Relaxed crystal structures

KCd2 (Imma), relaxed in r2SCAN:
{"group": "Imma", "cell": {"a": 5.223, "b": 8.556, "c": 8.369}, "sites": [["K", "4e", 0, 0.25, 0.067], ["Cd", "8h", 0, 0.0742, 0.6625]]}

KPb2 (Fd-3m), relaxed in r2SCAN:
{"group": "Fd-3m", "origin": 2, "cell": {"a": 9.463}, "sites": [["K", "8b", 0.375, 0.375, 0.375], ["Pb", "16c", 0, 0, 0]]}

KPo2 (Fd-3m), relaxed in r2SCAN:
{"group": "Fd-3m", "origin": 2, "cell": {"a": 9.791}, "sites": [["K", "8b", 0.375, 0.375, 0.375], ["Po", "16c", 0, 0, 0]]}

KSb2 (Fd-3m), relaxed in r2SCAN:
{"group": "Fd-3m", "origin": 2, "cell": {"a": 9.141}, "sites": [["K", "8b", 0.375, 0.375, 0.375], ["Sb", "16c", 0, 0, 0]]}

KSb2 (Fd-3m), relaxed in PBE:
{"group": "Fd-3m", "origin": 2, "cell": {"a": 9.209}, "sites": [["K", "8b", 0.375, 0.375, 0.375], ["Sb", "16c", 0, 0, 0]]}

KGa2 (Imma), relaxed in PBE:
{"group": "Imma", "cell": {"a": 4.634, "b": 8.214, "c": 8.199}, "sites": [["K", "4e", 0, 0.25, 0.0825], ["Ga", "8h", 0, 0.0855, 0.6616]]}

KIn2 (P6/mmm), relaxed in r2SCAN:
{"group": "P6/mmm", "cell": {"a": 5.188, "c": 4.098}, "sites": [["K", "1a", 0, 0, 0], ["In", "2d", "1/3", "2/3", 0.5]]}

NaIn2 (P63/mmc), relaxed in r2SCAN:
{"group": "P6_3/mmc", "cell": {"a": 4.999, "c": 7.338}, "sites": [["Na", "2b", 0, 0, 0.25], ["In", "4f", "1/3", "2/3", 0.465]]}

KTl2 (Imma), relaxed in PBE:
{"group": "Imma", "cell": {"a": 5.324, "b": 8.763, "c": 9.43}, "sites": [["K", "4e", 0, 0.25, 0.0599], ["Tl", "8h", 0, 0.0668, 0.6607]]}

KPb2 (Imma), relaxed in r2SCAN:
{"group": "Imma", "cell": {"a": 5.431, "b": 8.297, "c": 9.608}, "sites": [["K", "4e", 0, 0.25, 0.0586], ["Pb", "8h", 0, 0.0622, 0.6593]]}
